Relaxed structures: Fm-3m LaMg3(100) on P6/mmm NbB2(0001)

3 cells of LaMg3(100) on 10 of NbB2(0001), with [011] along [1-100]; the film is strained by +1.6% and −2.2% in the plane and +0.6% along its normal. The learned potential PET-MAD placed the film on the substrate, for up to three pairs of terminations. DFT then relaxed up to 6 Å on each side of the interface, with the rest of the substrate held and the rest of the film rigid, and the same atoms of each slab alone.

The interface (80 B, 12 La, 36 Mg and 40 Nb atoms), relaxed in r2SCAN+rVV10:
168
Lattice="0 5.3663 0 -15.4912 0 0 0 0 40.32" pbc="T T F"
Nb -15.489 0.001 6.924
Nb -12.391 0.001 6.924
Nb -9.292 0.001 6.924
Nb -6.194 0.001 6.924
Nb -3.096 0.001 6.924
Nb -13.94 2.684 6.924
Nb -10.841 2.684 6.924
Nb -7.743 2.684 6.924
Nb -4.645 2.684 6.924
Nb -1.547 2.684 6.924
B -13.942 0.895 8.417
B -10.844 0.895 8.417
B -7.745 0.895 8.417
B -4.647 0.895 8.417
B -1.549 0.895 8.417
B -12.393 1.788 8.418
B -9.294 1.788 8.418
B -6.196 1.788 8.418
B -3.098 1.788 8.418
B 0 1.788 8.418
B -12.393 3.578 8.417
B -9.294 3.578 8.417
B -6.196 3.578 8.417
B -3.098 3.578 8.417
B 0 3.578 8.417
B -13.942 4.471 8.418
B -10.844 4.471 8.418
B -7.745 4.471 8.418
B -4.647 4.471 8.418
B -1.549 4.471 8.418
Nb -12.392 0 10.144
Nb -9.293 0 10.144
Nb -6.195 0 10.144
Nb -3.097 0 10.144
Nb 0.001 0 10.144
Nb -13.941 2.683 10.144
Nb -10.843 2.683 10.144
Nb -7.744 2.683 10.144
Nb -4.646 2.683 10.144
Nb -1.548 2.683 10.144
B -13.942 0.894 11.782
B -10.844 0.894 11.782
B -7.746 0.894 11.782
B -4.647 0.894 11.782
B -1.549 0.894 11.782
B -12.393 1.789 11.782
B -9.295 1.789 11.782
B -6.197 1.789 11.782
B -3.098 1.789 11.782
B 0 1.789 11.782
B -12.393 3.578 11.782
B -9.295 3.578 11.782
B -6.197 3.578 11.782
B -3.098 3.578 11.782
B 0 3.578 11.782
B -13.942 4.472 11.782
B -10.844 4.472 11.782
B -7.746 4.472 11.782
B -4.647 4.472 11.782
B -1.549 4.472 11.782
Nb -12.393 0 13.442
Nb -9.295 0 13.442
Nb -6.197 0 13.442
Nb -3.098 0 13.442
Nb 0 0 13.442
Nb -13.942 2.683 13.442
Nb -10.844 2.683 13.442
Nb -7.746 2.683 13.442
Nb -4.647 2.683 13.442
Nb -1.549 2.683 13.442
B -13.95 0.891 15.103
B -10.844 0.894 15.085
B -7.738 0.892 15.103
B -4.646 0.891 15.113
B -1.551 0.891 15.113
B -12.398 1.789 15.085
B -9.29 1.789 15.085
B -6.193 1.787 15.103
B -3.098 1.789 15.103
B -0.004 1.787 15.103
B -12.398 3.577 15.085
B -9.29 3.577 15.085
B -6.193 3.578 15.103
B -3.098 3.577 15.103
B -0.004 3.578 15.103
B -13.95 4.474 15.103
B -10.844 4.473 15.085
B -7.737 4.474 15.103
B -4.646 4.474 15.113
B -1.551 4.474 15.113
Nb -9.287 -0.001 16.708
Nb -13.948 2.683 16.714
Nb -10.844 2.683 16.657
Nb -7.74 2.683 16.715
Nb -4.657 2.682 16.721
Nb -1.54 2.683 16.721
Nb -12.401 5.366 16.708
Nb -3.098 5.365 16.73
Nb -6.196 5.365 16.762
Nb -0.001 5.366 16.762
B -10.844 0.913 18.365
B -12.393 1.803 18.378
B -9.295 1.804 18.378
B -3.099 1.794 18.393
B -12.393 3.561 18.378
B -9.295 3.561 18.378
B -3.099 3.57 18.393
B -10.844 4.452 18.365
B -13.936 0.902 18.453
B -7.753 0.902 18.453
B -4.656 0.89 18.489
B -1.541 0.891 18.49
B -15.465 1.792 18.464
B -6.223 1.791 18.464
B -15.465 3.573 18.464
B -6.224 3.572 18.464
B -13.936 4.463 18.452
B -7.753 4.463 18.452
B -4.656 4.474 18.491
B -1.541 4.474 18.491
Mg -12.384 5.365 20.04
Mg -9.305 5.365 20.041
Mg -4.668 2.682 20.09
Mg -1.53 2.682 20.091
Mg -10.846 2.679 20.184
Mg -3.099 5.365 20.237
La -15.4 5.364 20.709
La -6.289 5.364 20.709
Mg -13.208 2.656 22.29
Mg -8.487 2.656 22.291
Mg -3.103 2.606 22.513
La -10.847 5.339 22.763
Mg -5.75 2.665 23.745
Mg -0.455 2.665 23.744
Mg -3.103 5.3 23.821
Mg -13.784 5.332 23.997
Mg -7.911 5.332 23.997
Mg -10.848 2.653 24.334
La -13.43 2.644 26.012
La -8.266 2.644 26.012
La -3.103 2.644 26.012
Mg -10.848 5.327 26.012
Mg -5.684 5.327 26.012
Mg -0.521 5.327 26.012
Mg -13.43 5.329 27.849
Mg -8.266 5.329 27.849
Mg -3.103 5.329 27.849
Mg -10.848 2.643 27.931
Mg -5.684 2.643 27.931
Mg -0.52 2.643 27.931
La -10.851 5.327 29.703
La -5.687 5.327 29.703
La -0.524 5.327 29.703
Mg -13.429 2.642 29.753
Mg -8.266 2.642 29.753
Mg -3.102 2.642 29.753
Mg -10.848 2.642 31.55
Mg -5.684 2.642 31.55
Mg -0.52 2.642 31.55
Mg -13.43 5.331 31.621
Mg -8.266 5.331 31.621
Mg -3.102 5.331 31.621
Mg -10.848 5.322 33.257
Mg -5.684 5.322 33.257
Mg -0.52 5.322 33.257
La -13.43 2.644 33.523
La -8.266 2.644 33.523
La -3.102 2.644 33.523

The strained slab of Fm-3m LaMg3(100) alone (12 La and 36 Mg atoms), relaxed in r2SCAN+rVV10:
48
Lattice="0 5.3663 0 -15.4912 0 0 0 0 26.88" pbc="T T F"
Mg -10.854 2.627 6.803
Mg -5.69 2.627 6.803
Mg -0.526 2.627 6.803
Mg -13.438 5.31 6.756
Mg -8.274 5.31 6.756
Mg -3.11 5.31 6.756
Mg -13.436 2.627 8.784
Mg -8.273 2.627 8.784
Mg -3.109 2.627 8.784
La -10.855 5.311 8.838
La -5.691 5.311 8.838
La -0.527 5.311 8.838
Mg -10.854 2.628 10.651
Mg -5.691 2.628 10.651
Mg -0.527 2.628 10.651
Mg -13.437 5.311 10.728
Mg -8.273 5.311 10.728
Mg -3.109 5.311 10.728
La -13.437 2.628 12.531
La -8.273 2.628 12.531
La -3.109 2.628 12.531
Mg -10.855 5.311 12.531
Mg -5.691 5.311 12.531
Mg -0.527 5.311 12.531
Mg -13.437 5.313 14.368
Mg -8.273 5.313 14.368
Mg -3.109 5.313 14.368
Mg -10.854 2.626 14.45
Mg -5.691 2.626 14.45
Mg -0.527 2.626 14.45
La -10.858 5.311 16.222
La -5.694 5.311 16.222
La -0.53 5.311 16.222
Mg -13.436 2.626 16.272
Mg -8.272 2.626 16.272
Mg -3.109 2.626 16.272
Mg -10.854 2.626 18.069
Mg -5.691 2.626 18.069
Mg -0.527 2.626 18.069
Mg -13.436 5.314 18.14
Mg -8.273 5.314 18.14
Mg -3.109 5.314 18.14
Mg -10.854 5.305 19.776
Mg -5.691 5.305 19.776
Mg -0.527 5.305 19.776
La -13.437 2.628 20.042
La -8.273 2.628 20.042
La -3.109 2.628 20.042

The interface (80 B, 12 La, 36 Mg and 40 Nb atoms), relaxed in r2SCAN+rVV10:
168
Lattice="0 5.3663 0 -15.4912 0 0 0 0 40.32" pbc="T T F"
Nb -15.489 0.001 6.722
Nb -12.391 0.001 6.722
Nb -9.292 0.001 6.722
Nb -6.194 0.001 6.722
Nb -3.096 0.001 6.722
Nb -13.94 2.684 6.722
Nb -10.841 2.684 6.722
Nb -7.743 2.684 6.722
Nb -4.645 2.684 6.722
Nb -1.547 2.684 6.722
B -13.942 0.895 8.215
B -10.844 0.895 8.215
B -7.745 0.895 8.215
B -4.647 0.895 8.215
B -1.549 0.895 8.215
B -12.393 1.788 8.216
B -9.294 1.788 8.216
B -6.196 1.788 8.216
B -3.098 1.788 8.216
B 0 1.788 8.216
B -12.393 3.578 8.215
B -9.294 3.578 8.215
B -6.196 3.578 8.215
B -3.098 3.578 8.215
B 0 3.578 8.215
B -13.942 4.471 8.216
B -10.844 4.471 8.216
B -7.745 4.471 8.216
B -4.647 4.471 8.216
B -1.549 4.471 8.216
Nb -12.392 0 9.942
Nb -9.293 0 9.942
Nb -6.195 0 9.942
Nb -3.097 0 9.942
Nb 0.001 0 9.942
Nb -13.941 2.683 9.942
Nb -10.843 2.683 9.942
Nb -7.744 2.683 9.942
Nb -4.646 2.683 9.942
Nb -1.548 2.683 9.942
B -13.942 0.894 11.58
B -10.844 0.894 11.58
B -7.746 0.894 11.58
B -4.647 0.894 11.58
B -1.549 0.894 11.58
B -12.393 1.789 11.58
B -9.295 1.789 11.58
B -6.197 1.789 11.58
B -3.098 1.789 11.58
B 0 1.789 11.58
B -12.393 3.578 11.58
B -9.295 3.578 11.58
B -6.197 3.578 11.58
B -3.098 3.578 11.58
B 0 3.578 11.58
B -13.942 4.472 11.58
B -10.844 4.472 11.58
B -7.746 4.472 11.58
B -4.647 4.472 11.58
B -1.549 4.472 11.58
Nb -12.393 0 13.239
Nb -9.295 0 13.239
Nb -6.197 0 13.239
Nb -3.098 0 13.239
Nb 0 0 13.239
Nb -13.942 2.683 13.239
Nb -10.844 2.683 13.239
Nb -7.746 2.683 13.239
Nb -4.647 2.683 13.239
Nb -1.549 2.683 13.239
B -13.942 0.893 14.922
B -10.85 0.891 14.902
B -7.741 0.894 14.898
B -4.651 0.894 14.897
B -1.542 0.891 14.903
B -15.487 1.789 14.906
B -12.396 1.789 14.906
B -9.297 1.791 14.897
B -6.196 1.79 14.895
B -3.095 1.791 14.897
B -15.487 3.578 14.906
B -12.396 3.578 14.906
B -9.297 3.576 14.896
B -6.196 3.577 14.895
B -3.095 3.576 14.897
B -13.942 4.474 14.922
B -10.85 4.476 14.902
B -7.741 4.473 14.898
B -4.651 4.473 14.897
B -1.542 4.476 14.903
Nb -9.282 0 16.515
Nb -6.195 0.001 16.539
Nb -3.107 0 16.515
Nb -13.941 2.684 16.544
Nb -10.843 2.684 16.508
Nb -7.738 2.684 16.506
Nb -4.652 2.684 16.507
Nb -1.548 2.684 16.509
Nb -15.483 0.001 16.564
Nb -12.399 0.001 16.563
B -10.809 0.901 18.139
B -1.581 0.901 18.144
B -10.809 4.466 18.139
B -1.581 4.466 18.145
B -7.757 0.905 18.238
B -4.634 0.905 18.229
B -12.369 1.8 18.247
B -9.294 1.795 18.205
B -6.196 1.799 18.203
B -3.096 1.795 18.207
B -0.02 1.8 18.247
B -12.369 3.568 18.247
B -9.294 3.572 18.203
B -6.196 3.57 18.204
B -3.096 3.572 18.205
B -0.021 3.568 18.247
B -7.757 4.463 18.239
B -4.633 4.463 18.23
B -13.94 0.897 18.359
B -13.94 4.47 18.359
Mg -13.929 2.685 20.178
La -6.172 0.004 20.347
La -11.851 0.002 20.359
La -0.52 0.002 20.362
Mg -8.683 2.692 20.379
Mg -3.596 2.692 20.41
Mg -8.915 0.013 22.311
Mg -3.428 0.013 22.325
Mg -11.325 2.687 22.321
Mg -6.15 2.688 22.297
Mg -0.978 2.687 22.339
Mg -13.923 0.016 22.676
La -8.728 2.696 24.122
La -3.584 2.696 24.129
Mg -6.159 0.011 24.209
La -13.898 2.697 24.225
Mg -11.309 0.01 24.304
Mg -1.014 0.01 24.312
Mg -13.903 0.014 26.068
Mg -8.739 0.014 26.068
Mg -3.576 0.014 26.068
Mg -11.321 2.694 26.15
Mg -6.157 2.694 26.15
Mg -0.994 2.694 26.15
La -11.321 0.012 27.987
La -6.158 0.012 27.987
La -0.994 0.012 27.987
Mg -13.903 2.695 27.987
Mg -8.739 2.695 27.987
Mg -3.576 2.695 27.987
Mg -11.313 2.695 29.766
Mg -6.149 2.695 29.766
Mg -0.985 2.695 29.766
Mg -13.899 0.014 29.861
Mg -8.736 0.014 29.861
Mg -3.572 0.014 29.861
Mg -11.319 0.006 31.69
Mg -6.155 0.006 31.69
Mg -0.992 0.006 31.69
La -13.899 2.697 31.664
La -8.735 2.697 31.664
La -3.571 2.697 31.664
Mg -13.899 0.008 33.618
Mg -8.735 0.008 33.618
Mg -3.571 0.008 33.618
Mg -11.32 2.691 33.678
Mg -6.156 2.691 33.678
Mg -0.992 2.691 33.678

The strained slab of Fm-3m LaMg3(100) alone (12 La and 36 Mg atoms), relaxed in r2SCAN+rVV10:
48
Lattice="0 5.3663 0 -15.4912 0 0 0 0 26.88" pbc="T T F"
La -11.31 0.026 6.79
La -6.148 0.026 6.79
La -0.983 0.026 6.791
Mg -13.894 2.708 7.012
Mg -8.73 2.708 7.013
Mg -3.567 2.708 7.011
Mg -11.311 2.709 8.691
Mg -6.149 2.709 8.691
Mg -0.984 2.709 8.691
Mg -13.891 0.026 8.753
Mg -8.729 0.026 8.754
Mg -3.565 0.026 8.752
Mg -11.311 0.025 10.591
Mg -6.147 0.025 10.591
Mg -0.983 0.025 10.591
La -13.892 2.71 10.606
La -8.73 2.71 10.609
La -3.566 2.71 10.606
Mg -13.893 0.028 12.426
Mg -8.729 0.028 12.426
Mg -3.566 0.028 12.426
Mg -11.311 2.707 12.509
Mg -6.147 2.707 12.509
Mg -0.983 2.707 12.509
La -11.311 0.026 14.346
La -6.147 0.026 14.346
La -0.984 0.026 14.346
Mg -13.893 2.708 14.346
Mg -8.729 2.708 14.346
Mg -3.565 2.708 14.346
Mg -11.303 2.708 16.124
Mg -6.139 2.708 16.124
Mg -0.975 2.708 16.124
Mg -13.889 0.028 16.22
Mg -8.725 0.028 16.22
Mg -3.561 0.028 16.22
Mg -11.309 0.02 18.048
Mg -6.145 0.02 18.048
Mg -0.981 0.02 18.048
La -13.888 2.71 18.023
La -8.725 2.71 18.023
La -3.561 2.71 18.023
Mg -13.889 0.021 19.977
Mg -8.725 0.021 19.977
Mg -3.561 0.021 19.977
Mg -11.309 2.705 20.037
Mg -6.146 2.705 20.037
Mg -0.982 2.705 20.037

The interface (80 B, 12 La, 36 Mg and 40 Nb atoms), relaxed in r2SCAN+rVV10:
168
Lattice="0 5.3663 0 -15.4912 0 0 0 0 40.32" pbc="T T F"
B -13.944 0.89 6.882
B -10.846 0.89 6.882
B -7.747 0.89 6.882
B -4.649 0.89 6.882
B -1.551 0.89 6.882
B -12.394 1.786 6.882
B -9.296 1.786 6.882
B -6.197 1.786 6.882
B -3.099 1.786 6.882
B -0.001 1.786 6.882
B -12.395 3.573 6.882
B -9.296 3.573 6.882
B -6.198 3.573 6.882
B -3.1 3.573 6.882
B -0.002 3.573 6.882
B -13.943 4.469 6.882
B -10.845 4.469 6.882
B -7.746 4.469 6.882
B -4.648 4.469 6.882
B -1.55 4.469 6.882
Nb -13.943 2.68 8.514
Nb -10.845 2.68 8.514
Nb -7.747 2.68 8.514
Nb -4.649 2.68 8.514
Nb -1.55 2.68 8.514
Nb -12.394 5.363 8.514
Nb -9.296 5.363 8.514
Nb -6.198 5.363 8.514
Nb -3.099 5.363 8.514
Nb -0.001 5.363 8.514
B -13.943 0.893 10.186
B -10.845 0.893 10.186
B -7.747 0.893 10.186
B -4.648 0.893 10.186
B -1.55 0.893 10.186
B -12.393 1.787 10.185
B -9.295 1.787 10.185
B -6.197 1.787 10.185
B -3.099 1.787 10.185
B 0 1.787 10.185
B -12.394 3.576 10.186
B -9.296 3.576 10.186
B -6.197 3.576 10.186
B -3.099 3.576 10.186
B -0.001 3.576 10.186
B -13.942 4.47 10.185
B -10.844 4.47 10.185
B -7.746 4.47 10.185
B -4.648 4.47 10.185
B -1.549 4.47 10.185
Nb -12.393 0 11.844
Nb -9.295 0 11.844
Nb -6.197 0 11.844
Nb -3.098 0 11.844
Nb 0 0 11.844
Nb -13.942 2.683 11.844
Nb -10.844 2.683 11.844
Nb -7.746 2.683 11.844
Nb -4.647 2.683 11.844
Nb -1.549 2.683 11.844
B -13.942 0.894 13.504
B -10.844 0.894 13.504
B -7.746 0.894 13.504
B -4.647 0.894 13.504
B -1.549 0.894 13.504
B -12.393 1.789 13.504
B -9.295 1.789 13.504
B -6.197 1.789 13.504
B -3.098 1.789 13.504
B 0 1.789 13.504
B -12.393 3.578 13.504
B -9.295 3.578 13.504
B -6.197 3.578 13.504
B -3.098 3.578 13.504
B 0 3.578 13.504
B -13.942 4.472 13.504
B -10.844 4.472 13.504
B -7.746 4.472 13.504
B -4.647 4.472 13.504
B -1.549 4.472 13.504
Nb -12.394 0.001 15.149
Nb -9.295 0.001 15.149
Nb -10.844 2.679 15.147
Nb -6.198 0.004 15.153
Nb -3.099 0 15.159
Nb 0 0.003 15.154
Nb -13.945 2.683 15.152
Nb -7.743 2.683 15.151
Nb -4.646 2.681 15.156
Nb -1.551 2.681 15.156
B -13.938 0.911 16.838
B -10.844 0.885 16.804
B -7.751 0.91 16.838
B -4.643 0.886 16.843
B -1.555 0.885 16.841
B -15.482 1.801 16.832
B -12.401 1.789 16.831
B -9.287 1.788 16.831
B -6.206 1.802 16.831
B -3.099 1.771 16.846
B -15.485 3.59 16.844
B -12.396 3.57 16.829
B -9.293 3.57 16.827
B -6.204 3.591 16.843
B -3.099 3.571 16.842
B -10.844 4.45 16.821
B -13.941 4.477 16.834
B -7.747 4.478 16.833
B -4.647 4.472 16.848
B -1.551 4.47 16.848
Nb -15.483 0.042 18.349
Nb -10.842 2.626 18.332
Nb -4.662 2.667 18.339
Nb -1.537 2.663 18.339
Nb -12.369 5.359 18.325
Nb -9.321 5.355 18.328
Nb -6.209 0.045 18.352
Nb -13.938 2.721 18.397
Nb -7.749 2.72 18.392
Nb -3.099 5.327 18.409
Mg -10.874 4.255 20.639
Mg -13.648 0.947 20.672
Mg -8.101 0.987 20.681
Mg -3.112 1.825 20.659
Mg -5.69 3.929 20.717
Mg -0.573 3.954 20.721
La -10.882 1.451 22.312
Mg -8.278 3.906 22.437
La -5.622 1.305 22.548
Mg -13.473 3.901 22.455
La -0.617 1.314 22.558
Mg -3.127 4.133 22.559
Mg -10.873 4.119 24.217
Mg -13.43 1.299 24.331
Mg -8.315 1.299 24.318
Mg -5.722 3.988 24.311
Mg -0.538 3.997 24.319
Mg -3.125 1.351 24.449
Mg -10.874 1.324 26.224
Mg -5.71 1.324 26.224
Mg -0.546 1.324 26.224
La -13.456 4.008 26.223
La -8.292 4.008 26.223
La -3.128 4.008 26.223
Mg -13.456 1.326 28.061
Mg -8.292 1.326 28.061
Mg -3.128 1.326 28.061
Mg -10.874 4.006 28.143
Mg -5.71 4.006 28.143
Mg -0.546 4.006 28.143
La -10.877 1.324 29.914
La -5.713 1.324 29.914
La -0.549 1.324 29.914
Mg -13.455 4.006 29.965
Mg -8.291 4.006 29.965
Mg -3.128 4.006 29.965
Mg -13.455 1.328 31.832
Mg -8.292 1.328 31.832
Mg -3.128 1.328 31.832
Mg -10.873 4.005 31.761
Mg -5.71 4.005 31.761
Mg -0.546 4.005 31.761
Mg -10.873 1.319 33.468
Mg -5.71 1.319 33.468
Mg -0.546 1.319 33.468
La -13.456 4.008 33.735
La -8.292 4.008 33.735
La -3.128 4.008 33.735
